Relaxed structures from a DFT study of the etch step (*O)3SiF + HCl(g) → (*O)2SiClF + *OH (HCl breaking the Si-O back bond) on amorphous SiO2 with 1.4 free OH per nm²

They can include metastable forms, forms that only their symmetry keeps from distorting, and reference structures, such as a clean host or a free molecule. Many lattices were held, and may come from another functional. Learned potentials proposed many of the starting structures, and made any amorphous part.

A slab (1 Cl, 1 F, 8 H, 57 O and 29 Si atoms), relaxed in r2SCAN+rVV10 with the first 34 atoms held:
96
Lattice="12.0481 0 0 -0.1842 12.0409 0 0 0 25" pbc="T T F"
H 6.495 8.504 6
H 1.397 2.37 6.221
H 5.891 4.253 6.189
H 11.44 11.547 6.235
O 0.269 11.591 6.618
O 0.771 2.226 6.933
O 8.161 3.645 7.092
H 10.633 4.226 7.212
Si 6.606 3.958 7.436
Si 6.571 8.685 7.449
Si 0.771 0.764 7.654
O 7.192 10.182 7.744
H 2.94 4.14 7.884
Si 9.444 3.98 8.027
O 5.941 2.668 8.148
O 7.549 7.546 8.092
O 5.076 8.57 8.086
O 2.237 0.405 8.21
O 6.488 5.182 8.481
O 9.145 0.083 8.704
O 11.695 0.874 8.784
O 9.067 5.368 8.81
O 3.884 10.753 8.875
O 9.703 2.679 8.951
Si 7.654 6.183 8.968
Si 7.948 10.878 9.001
Si 3.326 0.06 9.347
Si 10.2 1.178 9.301
Si 4.285 9.267 9.312
O 8.806 9.659 9.647
O 2.968 8.441 9.835
O 6.863 11.426 10.101
O 5.329 9.28 10.562
O 2.308 11.819 10.685
Si 2.978 4.296 9.355
O 3.068 5.888 9.523
Si 5.338 2.507 9.632
O 4.485 1.142 9.651
O 4.337 3.701 10.008
O 1.746 3.638 10.203
O 6.596 2.637 10.64
O 7.398 6.4 10.556
Si 2.861 7.042 10.608
O 10.459 1.078 10.873
O 1.405 6.8 11.281
Si 9.115 9.527 11.275
O 9.171 3.249 11.54
O 4.096 7.122 11.669
O 10.535 10.166 11.707
Si 7.071 11.62 11.682
Si 7.737 2.516 11.75
Si 1.377 3.327 11.766
O 9.019 7.996 11.787
O 8.118 0.937 11.87
Si 10.461 2.304 11.921
O 11.815 3.161 11.879
Si 7.738 7.016 12.014
Si 5.047 8.422 11.957
O 7.963 10.342 12.087
Si 2.032 0.299 12.161
O 2.101 1.938 12.228
O 6.454 7.873 12.52
O 0.308 11.93 12.486
O 5.789 11.924 12.637
O 1.794 4.632 12.674
Si 1.211 6.169 12.77
O 4.311 9.396 13.007
Si 11.346 10.76 12.99
O 8.067 5.898 13.149
O 7.213 2.981 13.182
O 10.203 1.615 13.345
O 2.824 11.643 13.256
O 11.749 6.11 13.361
O 0.241 9.566 13.535
O 1.948 7.312 13.689
Si 3.604 10.437 14.024
O 10.249 11.325 14.112
Si 9.326 0.509 14.2
Si 6.249 0.076 14.273
O 7.688 11.724 14.311
Si 1.2 8.586 14.414
Si 7.51 2.65 14.74
Si 8.306 5.668 14.747
O 2.468 9.566 14.87
O 4.848 11.176 14.864
O 6.245 1.578 14.98
Si 11.438 6.346 14.968
O 9.823 6.109 15.126
O 8.807 1.741 15.249
O 7.853 4.163 15.275
O 0.075 7.811 15.352
F 7.352 6.647 15.529
O 0.177 5.29 15.891
H 11.794 4.474 16.186
H 9.964 2.413 16.348
Cl 10.892 2.726 17.221

A slab (1 Cl, 1 F, 8 H, 57 O and 29 Si atoms), relaxed in r2SCAN+rVV10 with the first 34 atoms held:
96
Lattice="12.0481 0 0 -0.1842 12.0409 0 0 0 25" pbc="T T F"
H 6.495 8.504 6
H 1.397 2.37 6.221
H 5.891 4.253 6.189
H 11.44 11.547 6.235
O 0.269 11.591 6.618
O 0.771 2.226 6.933
O 8.161 3.645 7.092
H 10.633 4.226 7.212
Si 6.606 3.958 7.436
Si 6.571 8.685 7.449
Si 0.771 0.764 7.654
O 7.192 10.182 7.744
H 2.94 4.14 7.884
Si 9.444 3.98 8.027
O 5.941 2.668 8.148
O 7.549 7.546 8.092
O 5.076 8.57 8.086
O 2.237 0.405 8.21
O 6.488 5.182 8.481
O 9.145 0.083 8.704
O 11.695 0.874 8.784
O 9.067 5.368 8.81
O 3.884 10.753 8.875
O 9.703 2.679 8.951
Si 7.654 6.183 8.968
Si 7.948 10.878 9.001
Si 3.326 0.06 9.347
Si 10.2 1.178 9.301
Si 4.285 9.267 9.312
O 8.806 9.659 9.647
O 2.968 8.441 9.835
O 6.863 11.426 10.101
O 5.329 9.28 10.562
O 2.308 11.819 10.685
Si 2.928 4.259 9.356
O 2.936 5.86 9.485
O 4.484 1.152 9.655
Si 5.343 2.524 9.663
O 4.314 3.717 9.993
O 1.715 3.563 10.218
O 7.39 6.385 10.561
Si 2.851 7.018 10.577
O 6.519 2.673 10.79
O 10.334 1.027 10.882
Si 9.242 9.547 11.221
O 1.424 6.81 11.328
O 4.167 7.011 11.545
O 9.084 8.009 11.65
O 9.077 3.171 11.706
O 10.689 10.098 11.655
Si 7.081 11.535 11.681
Si 1.319 3.24 11.779
O 11.758 3.032 11.912
Si 7.77 7.115 11.945
Si 5.022 8.363 11.899
Si 10.372 2.197 12.003
Si 7.605 2.53 11.989
O 8.161 10.409 12.044
O 7.892 0.928 12.091
Si 2.07 0.238 12.197
O 2.088 1.881 12.269
O 6.469 7.943 12.47
O 5.779 11.448 12.625
O 0.374 11.824 12.571
O 1.734 4.567 12.666
Si 1.236 6.126 12.791
O 4.1 9.197 12.909
Si 11.399 10.646 13.022
O 8.203 6.196 13.224
O 2.892 11.566 13.269
O 10.168 1.401 13.374
O 7.17 3.005 13.474
O 11.796 6.126 13.453
O 0.257 9.404 13.556
O 2.025 7.208 13.742
Si 3.588 10.276 13.995
O 10.273 11.148 14.13
Si 9.274 0.287 14.226
Si 6.094 11.639 14.243
Si 1.276 8.503 14.447
O 7.712 11.347 14.357
F 8.566 8.44 14.504
Si 8.552 6.867 14.658
O 6.063 1.088 14.82
Si 7.227 2.23 14.934
O 2.476 9.499 14.923
O 4.898 10.722 14.874
Si 11.561 6.374 15.066
O 8.648 1.456 15.233
O 9.959 6.423 15.27
O 0.286 7.755 15.52
O 0.05 5.131 15.944
H 6.967 4.185 16.012
Cl 7.08 6.446 15.991
O 6.88 3.233 16.129
H 0.89 5.222 16.398

A slab (1 Cl, 1 F, 8 H, 57 O and 29 Si atoms), relaxed in r2SCAN+rVV10 with the first 34 atoms held:
96
Lattice="12.0481 0 0 -0.1842 12.0409 0 0 0 25" pbc="T T F"
H 6.495 8.504 6
H 1.397 2.37 6.221
H 5.891 4.253 6.189
H 11.44 11.547 6.235
O 0.269 11.591 6.618
O 0.771 2.226 6.933
O 8.161 3.645 7.092
H 10.633 4.226 7.212
Si 6.606 3.958 7.436
Si 6.571 8.685 7.449
Si 0.771 0.764 7.654
O 7.192 10.182 7.744
H 2.94 4.14 7.884
Si 9.444 3.98 8.027
O 5.941 2.668 8.148
O 7.549 7.546 8.092
O 5.076 8.57 8.086
O 2.237 0.405 8.21
O 6.488 5.182 8.481
O 9.145 0.083 8.704
O 11.695 0.874 8.784
O 9.067 5.368 8.81
O 3.884 10.753 8.875
O 9.703 2.679 8.951
Si 7.654 6.183 8.968
Si 7.948 10.878 9.001
Si 3.326 0.06 9.347
Si 10.2 1.178 9.301
Si 4.285 9.267 9.312
O 8.806 9.659 9.647
O 2.968 8.441 9.835
O 6.863 11.426 10.101
O 5.329 9.28 10.562
O 2.308 11.819 10.685
Si 3.069 4.288 9.359
O 3.155 5.882 9.516
O 4.481 1.132 9.639
Si 5.379 2.455 9.633
O 4.432 3.69 10.033
O 1.835 3.633 10.196
O 7.368 6.401 10.547
O 6.698 2.363 10.578
Si 2.869 7.029 10.592
O 10.383 1.062 10.878
O 1.398 6.751 11.215
Si 9.115 9.491 11.257
O 9.146 3.207 11.59
O 10.557 10.108 11.606
O 11.822 3.186 11.733
Si 1.395 3.327 11.738
O 4.083 7.117 11.675
Si 7.04 11.564 11.707
Si 7.722 2.481 11.794
O 9.002 7.969 11.775
Si 10.496 2.312 11.904
Si 7.701 7.015 12.008
Si 5.019 8.427 11.961
Si 1.987 0.289 12.15
O 7.966 10.31 12.078
O 8.161 0.873 12.189
O 2.073 1.927 12.216
O 0.256 11.919 12.417
O 6.432 7.89 12.518
O 5.729 11.888 12.596
O 1.765 4.627 12.667
Si 1.157 6.159 12.718
Si 11.268 10.769 12.917
O 4.247 9.385 12.995
O 6.99 3.079 13.064
O 8.009 5.888 13.127
O 10.363 1.637 13.344
O 11.682 6.076 13.28
O 2.742 11.616 13.254
O 1.85 7.335 13.622
O 0.131 9.603 13.571
Si 9.119 0.537 13.927
O 10.047 11.335 13.874
Si 3.514 10.408 14.021
Si 6.152 0.042 14.265
Si 1.094 8.579 14.391
O 7.55 11.647 14.373
H 11.524 1.887 14.459
Si 7.317 2.695 14.622
Si 8.227 5.654 14.726
O 6.084 1.592 14.864
O 8.645 1.815 14.897
Si 11.381 6.284 14.899
O 2.38 9.532 14.856
O 4.747 11.155 14.851
O 9.775 6.008 15.081
O 7.648 4.187 15.219
O -0.023 7.761 15.305
Cl 0.448 2.063 15.35
F 7.343 6.697 15.507
H 0.065 4.294 15.714
O 0.175 5.252 15.801

A slab (1 Cl, 1 F, 8 H, 57 O and 29 Si atoms), relaxed in r2SCAN+rVV10 with the first 34 atoms held:
96
Lattice="12.0481 0 0 -0.1842 12.0409 0 0 0 25" pbc="T T F"
H 6.495 8.504 6
H 1.397 2.37 6.221
H 5.891 4.253 6.189
H 11.44 11.547 6.235
O 0.269 11.591 6.618
O 0.771 2.226 6.933
O 8.161 3.645 7.092
H 10.633 4.226 7.212
Si 6.606 3.958 7.436
Si 6.571 8.685 7.449
Si 0.771 0.764 7.654
O 7.192 10.182 7.744
H 2.94 4.14 7.884
Si 9.444 3.98 8.027
O 5.941 2.668 8.148
O 7.549 7.546 8.092
O 5.076 8.57 8.086
O 2.237 0.405 8.21
O 6.488 5.182 8.481
O 9.145 0.083 8.704
O 11.695 0.874 8.784
O 9.067 5.368 8.81
O 3.884 10.753 8.875
O 9.703 2.679 8.951
Si 7.654 6.183 8.968
Si 7.948 10.878 9.001
Si 3.326 0.06 9.347
Si 10.2 1.178 9.301
Si 4.285 9.267 9.312
O 8.806 9.659 9.647
O 2.968 8.441 9.835
O 6.863 11.426 10.101
O 5.329 9.28 10.562
O 2.308 11.819 10.685
Si 2.977 4.296 9.355
O 3.067 5.888 9.524
Si 5.338 2.507 9.633
O 4.486 1.141 9.652
O 4.333 3.699 10.007
O 1.742 3.642 10.203
O 6.594 2.643 10.644
O 7.4 6.4 10.556
Si 2.86 7.043 10.609
O 10.461 1.077 10.872
O 1.405 6.801 11.282
Si 9.115 9.529 11.275
O 9.172 3.249 11.54
O 4.096 7.123 11.669
O 10.536 10.169 11.705
Si 7.07 11.621 11.681
Si 7.737 2.518 11.751
Si 1.377 3.327 11.767
O 9.02 7.999 11.788
O 8.116 0.939 11.864
Si 10.461 2.301 11.922
O 11.815 3.158 11.887
Si 7.739 7.017 12.014
Si 5.047 8.423 11.957
O 7.963 10.343 12.087
Si 2.032 0.301 12.161
O 2.106 1.94 12.226
O 6.454 7.872 12.519
O 0.308 11.935 12.488
O 5.79 11.926 12.639
O 1.795 4.631 12.676
Si 1.213 6.169 12.772
O 4.311 9.396 13.007
Si 11.349 10.761 12.988
O 7.219 2.98 13.187
O 8.071 5.902 13.151
O 10.198 1.607 13.342
O 2.822 11.644 13.256
O 11.75 6.106 13.362
O 0.248 9.567 13.527
O 1.949 7.312 13.691
Si 3.604 10.439 14.024
O 10.252 11.318 14.114
Si 9.329 0.501 14.202
Si 6.251 0.076 14.275
O 7.689 11.72 14.313
Si 1.203 8.589 14.412
Si 7.521 2.647 14.744
Si 8.312 5.668 14.748
O 2.47 9.567 14.871
O 4.849 11.178 14.864
O 6.254 1.577 14.983
Si 11.445 6.351 14.969
O 9.832 6.103 15.127
O 8.815 1.735 15.253
O 7.862 4.162 15.277
O 0.072 7.82 15.349
F 7.36 6.647 15.532
O 0.199 5.322 15.91
H 10.237 2.289 16.12
H 11.921 4.425 16.071
Cl 11.419 2.334 16.684

A slab (1 Cl, 1 F, 8 H, 57 O and 29 Si atoms), relaxed in r2SCAN+rVV10 with the first 34 atoms held:
96
Lattice="12.0481 0 0 -0.1842 12.0409 0 0 0 25" pbc="T T F"
H 6.495 8.504 6
H 1.397 2.37 6.221
H 5.891 4.253 6.189
H 11.44 11.547 6.235
O 0.269 11.591 6.618
O 0.771 2.226 6.933
O 8.161 3.645 7.092
H 10.633 4.226 7.212
Si 6.606 3.958 7.436
Si 6.571 8.685 7.449
Si 0.771 0.764 7.654
O 7.192 10.182 7.744
H 2.94 4.14 7.884
Si 9.444 3.98 8.027
O 5.941 2.668 8.148
O 7.549 7.546 8.092
O 5.076 8.57 8.086
O 2.237 0.405 8.21
O 6.488 5.182 8.481
O 9.145 0.083 8.704
O 11.695 0.874 8.784
O 9.067 5.368 8.81
O 3.884 10.753 8.875
O 9.703 2.679 8.951
Si 7.654 6.183 8.968
Si 7.948 10.878 9.001
Si 3.326 0.06 9.347
Si 10.2 1.178 9.301
Si 4.285 9.267 9.312
O 8.806 9.659 9.647
O 2.968 8.441 9.835
O 6.863 11.426 10.101
O 5.329 9.28 10.562
O 2.308 11.819 10.685
Si 3.065 4.286 9.36
O 3.149 5.88 9.516
O 4.482 1.132 9.639
Si 5.379 2.456 9.633
O 4.428 3.689 10.032
O 1.832 3.634 10.2
O 7.36 6.401 10.544
O 6.697 2.375 10.578
Si 2.87 7.029 10.59
O 10.386 1.059 10.877
O 1.395 6.758 11.215
Si 9.114 9.488 11.257
O 9.15 3.201 11.602
O 10.558 10.093 11.617
O 11.818 3.18 11.738
Si 1.387 3.319 11.739
O 4.082 7.116 11.673
Si 7.045 11.565 11.707
Si 7.723 2.477 11.795
O 8.998 7.963 11.772
Si 10.496 2.298 11.92
Si 7.696 7.013 12.003
Si 5.019 8.425 11.959
O 7.966 10.307 12.077
Si 1.989 0.281 12.154
O 8.158 0.873 12.176
O 2.066 1.92 12.217
O 0.265 11.886 12.416
O 6.431 7.89 12.519
O 5.734 11.88 12.601
O 1.756 4.625 12.67
Si 1.153 6.158 12.71
Si 11.271 10.75 12.929
O 4.249 9.378 12.998
O 6.992 3.072 13.068
O 7.992 5.879 13.118
O 11.682 6.093 13.283
O 2.754 11.61 13.251
O 10.373 1.616 13.354
O 1.865 7.313 13.631
O 0.12 9.568 13.586
Si 9.145 0.536 13.946
O 10.055 11.315 13.891
Si 3.524 10.407 14.021
Si 6.164 0.039 14.267
Si 1.109 8.565 14.395
O 7.564 11.649 14.374
H 11.757 1.727 14.574
Si 7.327 2.691 14.624
Si 8.204 5.66 14.718
O 6.092 1.588 14.871
O 8.653 1.814 14.909
Si 11.346 6.282 14.894
O 2.389 9.523 14.856
O 4.757 11.149 14.855
O 9.738 6.077 15.065
O 7.649 4.188 15.219
O 0.027 7.717 15.334
Cl 0.724 1.586 15.378
F 7.297 6.69 15.493
O 11.959 5.081 15.783
H 0.836 5.079 16.038

A slab (1 Cl, 1 F, 8 H, 57 O and 29 Si atoms), relaxed in r2SCAN+rVV10 with the first 34 atoms held:
96
Lattice="12.0481 0 0 -0.1842 12.0409 0 0 0 25" pbc="T T F"
H 6.495 8.504 6
H 1.397 2.37 6.221
H 5.891 4.253 6.189
H 11.44 11.547 6.235
O 0.269 11.591 6.618
O 0.771 2.226 6.933
O 8.161 3.645 7.092
H 10.633 4.226 7.212
Si 6.606 3.958 7.436
Si 6.571 8.685 7.449
Si 0.771 0.764 7.654
O 7.192 10.182 7.744
H 2.94 4.14 7.884
Si 9.444 3.98 8.027
O 5.941 2.668 8.148
O 7.549 7.546 8.092
O 5.076 8.57 8.086
O 2.237 0.405 8.21
O 6.488 5.182 8.481
O 9.145 0.083 8.704
O 11.695 0.874 8.784
O 9.067 5.368 8.81
O 3.884 10.753 8.875
O 9.703 2.679 8.951
Si 7.654 6.183 8.968
Si 7.948 10.878 9.001
Si 3.326 0.06 9.347
Si 10.2 1.178 9.301
Si 4.285 9.267 9.312
O 8.806 9.659 9.647
O 2.968 8.441 9.835
O 6.863 11.426 10.101
O 5.329 9.28 10.562
O 2.308 11.819 10.685
Si 3.054 4.285 9.36
O 3.133 5.879 9.519
O 4.48 1.134 9.642
Si 5.372 2.463 9.632
O 4.42 3.693 10.029
O 1.826 3.618 10.199
O 7.37 6.399 10.548
O 6.685 2.399 10.584
Si 2.865 7.031 10.594
O 10.39 1.058 10.878
O 1.396 6.763 11.228
Si 9.117 9.492 11.257
O 9.154 3.205 11.584
O 10.56 10.106 11.612
Si 1.387 3.32 11.744
O 4.085 7.115 11.669
Si 7.046 11.568 11.703
Si 7.729 2.48 11.784
O 11.819 3.171 11.755
O 9.003 7.969 11.777
Si 10.492 2.294 11.926
Si 7.704 7.014 12.008
Si 5.022 8.423 11.958
O 7.969 10.312 12.078
Si 1.992 0.287 12.152
O 8.145 0.878 12.154
O 2.072 1.925 12.238
O 0.266 11.911 12.427
O 6.433 7.887 12.519
O 5.733 11.876 12.6
O 1.765 4.625 12.664
Si 1.164 6.159 12.726
Si 11.281 10.756 12.922
O 4.253 9.382 12.995
O 7.023 3.071 13.077
O 8.01 5.889 13.133
O 11.692 6.092 13.295
O 2.754 11.619 13.258
O 10.327 1.621 13.356
O 1.874 7.323 13.636
O 0.155 9.587 13.556
O 10.071 11.306 13.902
Si 9.167 0.529 13.95
Si 3.529 10.408 14.02
Si 6.168 0.038 14.259
Si 1.117 8.574 14.391
O 7.575 11.663 14.361
Si 7.328 2.69 14.632
Si 8.232 5.656 14.73
O 6.1 1.586 14.869
Si 11.383 6.295 14.912
O 2.396 9.534 14.859
O 4.765 11.151 14.853
O 8.654 1.799 14.968
O 9.774 6.025 15.091
O 7.677 4.178 15.23
O 0.001 7.764 15.312
F 7.334 6.682 15.517
O 0.151 5.234 15.802
H 9.883 2.386 16.051
H 11.787 4.396 16.061
Cl 10.792 2.628 16.965

A slab (1 Cl, 1 F, 8 H, 57 O and 29 Si atoms), relaxed in r2SCAN+rVV10 with the first 34 atoms held:
96
Lattice="12.0481 0 0 -0.1842 12.0409 0 0 0 25" pbc="T T F"
H 6.495 8.504 6
H 1.397 2.37 6.221
H 5.891 4.253 6.189
H 11.44 11.547 6.235
O 0.269 11.591 6.618
O 0.771 2.226 6.933
O 8.161 3.645 7.092
H 10.633 4.226 7.212
Si 6.606 3.958 7.436
Si 6.571 8.685 7.449
Si 0.771 0.764 7.654
O 7.192 10.182 7.744
H 2.94 4.14 7.884
Si 9.444 3.98 8.027
O 5.941 2.668 8.148
O 7.549 7.546 8.092
O 5.076 8.57 8.086
O 2.237 0.405 8.21
O 6.488 5.182 8.481
O 9.145 0.083 8.704
O 11.695 0.874 8.784
O 9.067 5.368 8.81
O 3.884 10.753 8.875
O 9.703 2.679 8.951
Si 7.654 6.183 8.968
Si 7.948 10.878 9.001
Si 3.326 0.06 9.347
Si 10.2 1.178 9.301
Si 4.285 9.267 9.312
O 8.806 9.659 9.647
O 2.968 8.441 9.835
O 6.863 11.426 10.101
O 5.329 9.28 10.562
O 2.308 11.819 10.685
Si 2.915 4.27 9.363
O 2.92 5.87 9.504
O 4.482 1.152 9.653
Si 5.335 2.527 9.66
O 4.303 3.716 9.991
O 1.699 3.596 10.238
O 7.381 6.441 10.542
Si 2.853 7.028 10.6
O 6.509 2.668 10.79
O 10.331 1.028 10.881
Si 9.254 9.547 11.218
O 1.446 6.832 11.39
O 4.183 7.016 11.551
O 10.706 10.113 11.615
O 9.058 3.153 11.717
O 9.088 8.023 11.711
Si 7.083 11.525 11.678
Si 1.305 3.267 11.799
O 11.745 3.03 11.935
Si 5.032 8.37 11.905
Si 10.362 2.188 12.013
Si 7.584 2.514 11.995
Si 7.768 7.12 11.95
O 8.181 10.417 12.038
O 7.883 0.916 12.098
Si 2.084 0.27 12.192
O 2.099 1.913 12.263
O 6.479 7.952 12.497
O 5.792 11.414 12.629
O 0.379 11.873 12.559
O 1.7 4.587 12.709
Si 1.257 6.162 12.864
O 4.091 9.213 12.893
Si 11.43 10.66 12.975
O 8.167 6.048 13.091
O 2.925 11.612 13.256
O 10.163 1.36 13.369
O 0.35 9.436 13.433
O 7.119 2.965 13.477
O 11.828 6.207 13.55
O 2.058 7.245 13.806
Si 3.615 10.314 13.975
O 10.296 11.106 14.103
Si 9.282 0.236 14.219
Si 6.121 11.597 14.246
Si 1.325 8.592 14.422
O 7.732 11.279 14.357
Si 8.777 5.884 14.563
O 6.07 1.037 14.825
Cl 9.666 4.091 14.771
Si 7.218 2.188 14.941
O 2.502 9.583 14.923
O 4.926 10.691 14.875
O 9.868 6.984 15.018
Si 11.472 6.678 15.09
O 8.632 1.387 15.232
O 0.285 7.998 15.526
F 7.565 5.934 15.587
O 6.823 3.164 16.146
H 7.004 4.107 16.104
O 11.829 5.532 16.177
H 0.397 5.797 16.864

A slab (1 Cl, 1 F, 8 H, 57 O and 29 Si atoms), relaxed in r2SCAN+rVV10 with the first 34 atoms held:
96
Lattice="12.0481 0 0 -0.1842 12.0409 0 0 0 25" pbc="T T F"
H 6.495 8.504 6
H 1.397 2.37 6.221
H 5.891 4.253 6.189
H 11.44 11.547 6.235
O 0.269 11.591 6.618
O 0.771 2.226 6.933
O 8.161 3.645 7.092
H 10.633 4.226 7.212
Si 6.606 3.958 7.436
Si 6.571 8.685 7.449
Si 0.771 0.764 7.654
O 7.192 10.182 7.744
H 2.94 4.14 7.884
Si 9.444 3.98 8.027
O 5.941 2.668 8.148
O 7.549 7.546 8.092
O 5.076 8.57 8.086
O 2.237 0.405 8.21
O 6.488 5.182 8.481
O 9.145 0.083 8.704
O 11.695 0.874 8.784
O 9.067 5.368 8.81
O 3.884 10.753 8.875
O 9.703 2.679 8.951
Si 7.654 6.183 8.968
Si 7.948 10.878 9.001
Si 3.326 0.06 9.347
Si 10.2 1.178 9.301
Si 4.285 9.267 9.312
O 8.806 9.659 9.647
O 2.968 8.441 9.835
O 6.863 11.426 10.101
O 5.329 9.28 10.562
O 2.308 11.819 10.685
Si 2.916 4.271 9.363
O 2.924 5.871 9.502
O 4.483 1.152 9.653
Si 5.335 2.527 9.66
O 4.303 3.716 9.991
O 1.699 3.598 10.238
O 7.381 6.441 10.542
Si 2.853 7.027 10.6
O 6.51 2.667 10.79
O 10.329 1.027 10.881
Si 9.256 9.549 11.218
O 1.445 6.827 11.388
O 4.183 7.017 11.551
O 10.708 10.114 11.613
O 9.059 3.153 11.72
O 9.088 8.025 11.71
Si 7.083 11.524 11.678
Si 1.306 3.269 11.8
O 11.745 3.03 11.936
Si 7.767 7.124 11.948
Si 5.03 8.371 11.906
Si 10.364 2.186 12.012
Si 7.584 2.514 11.996
O 8.183 10.418 12.037
O 7.883 0.915 12.101
Si 2.084 0.271 12.192
O 2.1 1.914 12.262
O 6.479 7.953 12.498
O 5.792 11.412 12.627
O 0.377 11.878 12.557
O 1.696 4.587 12.712
Si 1.256 6.164 12.867
O 4.09 9.216 12.892
Si 11.433 10.66 12.974
O 8.171 6.053 13.091
O 2.924 11.614 13.256
O 10.162 1.365 13.372
O 0.354 9.441 13.432
O 7.122 2.966 13.48
O 11.829 6.206 13.556
O 2.058 7.252 13.799
Si 3.611 10.313 13.977
O 10.294 11.107 14.1
Si 9.28 0.234 14.217
Si 6.118 11.594 14.244
Si 1.324 8.592 14.427
O 7.73 11.278 14.357
Si 8.773 5.904 14.565
O 6.066 1.036 14.819
Cl 9.655 4.086 14.761
Si 7.214 2.184 14.941
O 2.5 9.586 14.925
O 4.924 10.691 14.875
O 9.871 6.981 15.032
Si 11.483 6.677 15.105
O 8.631 1.385 15.232
O 0.279 8.001 15.522
F 7.56 5.934 15.584
H 6.944 4.112 16.085
O 6.836 3.16 16.15
H 11.479 4.739 16.224
O 11.906 5.599 16.227

A slab (1 Cl, 1 F, 8 H, 57 O and 29 Si atoms), relaxed in r2SCAN+rVV10 with the first 34 atoms held:
96
Lattice="12.0481 0 0 -0.1842 12.0409 0 0 0 25" pbc="T T F"
H 6.495 8.504 6
H 1.397 2.37 6.221
H 5.891 4.253 6.189
H 11.44 11.547 6.236
O 0.269 11.59 6.618
O 0.771 2.226 6.933
O 8.161 3.645 7.092
H 10.634 4.226 7.212
Si 6.606 3.958 7.436
Si 6.571 8.685 7.449
Si 0.771 0.764 7.654
O 7.192 10.182 7.744
H 2.94 4.14 7.884
Si 9.444 3.98 8.027
O 5.941 2.668 8.148
O 7.549 7.546 8.092
O 5.076 8.57 8.086
O 2.237 0.405 8.21
O 6.488 5.182 8.481
O 9.145 0.083 8.704
O 11.695 0.874 8.784
O 9.067 5.368 8.81
O 3.884 10.753 8.875
O 9.703 2.679 8.951
Si 7.654 6.183 8.968
Si 7.948 10.878 9
Si 3.326 0.06 9.346
Si 10.2 1.178 9.301
Si 4.285 9.267 9.312
O 8.806 9.659 9.647
O 2.968 8.441 9.835
O 6.863 11.426 10.101
O 5.329 9.28 10.562
O 2.308 11.819 10.685
Si 2.929 4.262 9.356
O 2.942 5.862 9.484
O 4.484 1.151 9.654
Si 5.342 2.524 9.662
O 4.314 3.716 9.995
O 1.715 3.565 10.214
O 7.388 6.383 10.56
Si 2.852 7.018 10.579
O 6.519 2.67 10.789
O 10.338 1.029 10.882
Si 9.239 9.547 11.222
O 1.425 6.803 11.326
O 4.166 7.014 11.549
O 9.084 8.008 11.646
O 9.079 3.174 11.698
O 10.685 10.101 11.657
Si 7.081 11.537 11.681
Si 1.323 3.243 11.776
O 11.76 3.037 11.913
Si 7.768 7.116 11.943
Si 5.021 8.366 11.901
Si 10.375 2.202 11.998
Si 7.609 2.529 11.983
O 8.154 10.405 12.044
O 7.905 0.928 12.086
Si 2.069 0.239 12.197
O 2.088 1.883 12.266
O 6.47 7.945 12.47
O 5.777 11.469 12.624
O 0.371 11.829 12.568
O 1.736 4.566 12.667
Si 1.239 6.126 12.795
O 4.107 9.205 12.913
Si 11.399 10.648 13.022
O 8.201 6.198 13.223
O 2.89 11.569 13.27
O 10.171 1.418 13.377
O 7.176 3.006 13.468
O 11.796 6.118 13.453
O 0.255 9.411 13.561
O 2.022 7.22 13.733
Si 3.586 10.279 13.999
O 10.272 11.158 14.126
Si 9.275 0.295 14.223
Si 6.091 11.655 14.244
O 7.71 11.361 14.353
F 8.601 8.446 14.491
Si 1.272 8.502 14.452
Si 8.552 6.874 14.655
O 6.07 1.104 14.828
Si 7.239 2.241 14.933
O 2.473 9.502 14.923
O 4.896 10.737 14.874
Si 11.559 6.369 15.067
O 8.659 1.464 15.239
O 9.95 6.401 15.271
O 0.273 7.75 15.512
H 6.895 4.213 15.958
H 11.745 4.346 16.015
O 0.146 5.193 15.969
Cl 7.066 6.488 15.98
O 6.94 3.265 16.124
